Relaxed structures: Y3Pd2Al7

A uniaxial stress strained Y3Pd2Al7 along [0001]. Positive strain is tensile. The atoms and the rest of the lattice relaxed, so that the only stress is the imposed one.

Y3Pd2Al7 (R-3m), relaxed in rMS-RPBEl (VASP):
{"group": "R-3m", "cell": {"a": 5.53, "c": 26.0}, "sites": [["Al", "3b", 0, 0, 0.5], ["Al", "18h", 0.0067, 0.5033, 0.9211], ["Pd", "6c", 0, 0, 0.3357], ["Y", "3a", 0, 0, 0], ["Y", "6c", 0, 0, 0.1437]]}

Y3Pd2Al7 (R-3m), -1% uniaxial strain along [0001], relaxed in r2SCAN (VASP):
{"group": "R-3m", "cell": {"a": 5.499, "c": 25.701}, "sites": [["Al", "3b", 0, 0, 0.5], ["Al", "18h", 0.0063, 0.5031, 0.9207], ["Pd", "6c", 0, 0, 0.3355], ["Y", "3a", 0, 0, 0], ["Y", "6c", 0, 0, 0.1437]]}

Y3Pd2Al7 (R-3m), -1% uniaxial strain along [0001], relaxed in PBEsol (VASP):
{"group": "R-3m", "cell": {"a": 5.474, "c": 25.558}, "sites": [["Al", "3b", 0, 0, 0.5], ["Al", "18h", 0.0066, 0.5033, 0.9205], ["Pd", "6c", 0, 0, 0.3355], ["Y", "3a", 0, 0, 0], ["Y", "6c", 0, 0, 0.1437]]}

Y3Pd2Al7 (R-3m), -1% uniaxial strain along [0001], relaxed in rMS-RPBEl (VASP):
{"group": "R-3m", "cell": {"a": 5.545, "c": 25.738}, "sites": [["Al", "3b", 0, 0, 0.5], ["Al", "18h", 0.0071, 0.5035, 0.9209], ["Pd", "6c", 0, 0, 0.3357], ["Y", "3a", 0, 0, 0], ["Y", "6c", 0, 0, 0.1437]]}

Y3Pd2Al7 (R-3m), +1% uniaxial strain along [0001], relaxed in r2SCAN (VASP):
{"group": "R-3m", "cell": {"a": 5.471, "c": 26.22}, "sites": [["Al", "3b", 0, 0, 0.5], ["Al", "18h", 0.0057, 0.5028, 0.921], ["Pd", "6c", 0, 0, 0.3355], ["Y", "3a", 0, 0, 0], ["Y", "6c", 0, 0, 0.1438]]}

Y3Pd2Al7 (R-3m), +1% uniaxial strain along [0001], relaxed in PBEsol (VASP):
{"group": "R-3m", "cell": {"a": 5.445, "c": 26.074}, "sites": [["Al", "3b", 0, 0, 0.5], ["Al", "18h", 0.0059, 0.503, 0.9209], ["Pd", "6c", 0, 0, 0.3355], ["Y", "3a", 0, 0, 0], ["Y", "6c", 0, 0, 0.1439]]}

Y3Pd2Al7 (R-3m), +1% uniaxial strain along [0001], relaxed in rMS-RPBEl (VASP):
{"group": "R-3m", "cell": {"a": 5.516, "c": 26.258}, "sites": [["Al", "3b", 0, 0, 0.5], ["Al", "18h", 0.0064, 0.5032, 0.9212], ["Pd", "6c", 0, 0, 0.3357], ["Y", "3a", 0, 0, 0], ["Y", "6c", 0, 0, 0.1437]]}

Y3Pd2Al7 (R-3m), +2% uniaxial strain along [0001], relaxed in r2SCAN (VASP):
{"group": "R-3m", "cell": {"a": 5.458, "c": 26.479}, "sites": [["Al", "3b", 0, 0, 0.5], ["Al", "18h", 0.0054, 0.5027, 0.9211], ["Pd", "6c", 0, 0, 0.3355], ["Y", "3a", 0, 0, 0], ["Y", "6c", 0, 0, 0.1438]]}

Y3Pd2Al7 (R-3m), +2% uniaxial strain along [0001], relaxed in PBEsol (VASP):
{"group": "R-3m", "cell": {"a": 5.432, "c": 26.332}, "sites": [["Al", "3b", 0, 0, 0.5], ["Al", "18h", 0.0056, 0.5028, 0.921], ["Pd", "6c", 0, 0, 0.3354], ["Y", "3a", 0, 0, 0], ["Y", "6c", 0, 0, 0.1438]]}

Y3Pd2Al7 (R-3m), +2% uniaxial strain along [0001], relaxed in rMS-RPBEl (VASP):
{"group": "R-3m", "cell": {"a": 5.503, "c": 26.518}, "sites": [["Al", "3b", 0, 0, 0.5], ["Al", "18h", 0.0061, 0.503, 0.9214], ["Pd", "6c", 0, 0, 0.3357], ["Y", "3a", 0, 0, 0], ["Y", "6c", 0, 0, 0.1437]]}

Y3Pd2Al7 (R-3m), +2% uniaxial strain along [0001], other dimensions held, relaxed in r2SCAN (VASP):
{"group": "R-3m", "cell": {"a": 5.485, "c": 26.479}, "sites": [["Al", "3b", 0, 0, 0.5], ["Al", "18h", 0.0055, 0.5028, 0.9212], ["Pd", "6c", 0, 0, 0.3355], ["Y", "3a", 0, 0, 0], ["Y", "6c", 0, 0, 0.1437]]}

Y3Pd2Al7 (R-3m), +2% uniaxial strain along [0001], other dimensions held, relaxed in PBEsol (VASP):
{"group": "R-3m", "cell": {"a": 5.459, "c": 26.332}, "sites": [["Al", "3b", 0, 0, 0.5], ["Al", "18h", 0.0057, 0.5029, 0.9211], ["Pd", "6c", 0, 0, 0.3355], ["Y", "3a", 0, 0, 0], ["Y", "6c", 0, 0, 0.1438]]}

Y3Pd2Al7 (R-3m), +2% uniaxial strain along [0001], other dimensions held, relaxed in rMS-RPBEl (VASP):
{"group": "R-3m", "cell": {"a": 5.53, "c": 26.518}, "sites": [["Al", "3b", 0, 0, 0.5], ["Al", "18h", 0.0062, 0.5031, 0.9215], ["Pd", "6c", 0, 0, 0.3357], ["Y", "3a", 0, 0, 0], ["Y", "6c", 0, 0, 0.1436]]}
